Relaxed point defects in InGaN2 (I-42d)

Each is one defect in a periodic cell, named by the atoms that it adds and removes. Nearby atoms may have rearranged, and its site needn't be the most stable one. Unless it was free, the lattice is the bulk crystal's, which may come from another functional.

Mg in place of one Ga atom (Ga15In16MgN32, charge -1), relaxed in r2SCAN:
64
Lattice="-9.5414 0 0 0 -9.5414 0 -4.7707 -4.7707 9.3642" pbc="T T T"
In -9.543 -9.54 0.012
Ga -7.159 -7.161 0.002
Ga -2.381 -2.382 0.004
N -8.173 -8.351 1.174
N -3.425 -8.34 1.154
N -6.134 -5.961 1.165
N -1.369 -5.955 1.158
N -8.177 -3.586 1.159
N -3.409 -3.582 1.166
N -6.118 -1.2 1.151
N -1.37 -1.189 1.174
Ga -7.148 -9.565 2.335
Ga -2.396 -9.521 2.336
In -9.557 -7.166 2.342
In -4.771 -7.151 2.34
Ga -7.159 -4.772 2.336
Ga -2.385 -4.774 2.339
In -9.531 -2.377 2.344
In -4.774 -2.392 2.338
N -8.299 -10.605 3.462
N -3.588 -10.567 3.504
N -10.786 -8.479 3.464
N -5.957 -8.519 3.505
N -8.353 -5.791 3.502
N -3.583 -5.785 3.51
N -10.735 -3.752 3.504
N -5.962 -3.759 3.51
In -11.923 -11.922 4.686
Mg -9.54 -9.542 4.683
Ga -4.771 -9.544 4.681
In -11.92 -7.161 4.672
In -7.161 -7.161 4.684
Ga -9.541 -4.771 4.679
Ga -4.77 -4.771 4.681
In -7.162 -2.382 4.672
N -10.607 -10.788 5.897
N -5.793 -10.736 5.857
N -8.478 -8.294 5.897
N -3.753 -8.347 5.855
N -10.565 -5.957 5.858
N -5.786 -5.961 5.851
N -8.519 -3.583 5.855
N -3.76 -3.579 5.851
Ga -9.564 -11.937 7.025
Ga -4.773 -11.927 7.025
In -11.921 -9.557 7.014
In -7.165 -9.531 7.016
Ga -4.772 -7.158 7.024
Ga -9.518 -7.147 7.028
In -11.932 -4.767 7.019
In -7.152 -4.77 7.019
N -10.745 -12.964 8.208
N -5.965 -12.95 8.197
N -13.128 -10.91 8.203
N -8.351 -10.912 8.188
N -10.733 -8.175 8.187
N -5.96 -8.174 8.202
N -13.122 -6.132 8.197
N -8.339 -6.116 8.21
Ga -7.16 -11.924 9.36
In -9.541 -9.545 9.35
In -4.772 -9.544 9.36
Ga -11.922 -7.162 9.359
In -9.543 -4.768 9.361

Mg in place of one Ga atom (Ga15In16MgN32, charge +1), loosely relaxed in r2SCAN:
64
Lattice="-9.5414 0 0 0 -9.5414 0 -4.7707 -4.7707 9.3642" pbc="T T T"
Ga -2.374 -7.165 0.036
In -9.541 -4.773 0.047
Ga -7.166 -2.375 0.035
In -4.769 -9.541 0.107
N -8.167 -8.268 1.03
N -1.383 -1.266 1.028
N -1.365 -5.974 1.22
N -6.124 -5.95 1.166
N -8.177 -3.566 1.219
N -3.423 -3.586 1.167
N -3.345 -8.355 1.261
N -6.198 -1.184 1.258
Ga -2.293 -9.667 2.27
Ga -7.244 -9.414 2.262
In -9.48 -7.164 2.302
In -4.784 -7.159 2.347
Ga -7.148 -4.782 2.349
Ga -2.396 -4.76 2.345
In -9.611 -2.383 2.29
In -4.759 -2.378 2.352
N -8.931 -10.039 3.141
N -10.139 -9.058 3.159
N -3.531 -10.555 3.506
N -6.013 -8.524 3.501
N -8.339 -5.8 3.521
N -3.595 -5.783 3.516
N -10.749 -3.74 3.517
N -5.958 -3.747 3.521
Ga -4.771 -9.54 4.625
In -11.913 -11.919 4.727
In -7.166 -7.16 4.727
Ga -9.542 -4.769 4.652
Ga -4.774 -4.764 4.733
In -2.451 -7.053 4.776
In -7.114 -2.463 4.765
Mg -9.537 -9.542 5.018
N -5.793 -10.724 5.817
N -3.752 -8.35 5.816
N -10.545 -5.965 5.848
N -8.545 -3.573 5.848
N -5.795 -5.956 5.883
N -3.747 -3.579 5.88
N -10.65 -10.82 6.014
N -8.43 -8.261 6.012
Ga -4.772 -11.927 7.037
Ga -4.774 -7.152 7.044
Ga -9.551 -11.954 7.089
In -7.128 -9.558 7.065
In -11.956 -9.522 7.06
Ga -9.533 -7.13 7.084
In -11.916 -4.755 7.063
In -7.171 -4.779 7.058
N -10.702 -12.994 8.248
N -5.982 -12.935 8.19
N -13.153 -10.869 8.195
N -8.333 -10.925 8.227
N -10.754 -8.153 8.222
N -5.931 -8.209 8.2
N -13.103 -6.143 8.193
N -8.389 -6.088 8.243
Ga -11.902 -11.878 9.309
Ga -7.183 -7.201 9.307
In -4.773 -4.769 9.341
In -9.543 -9.539 9.351
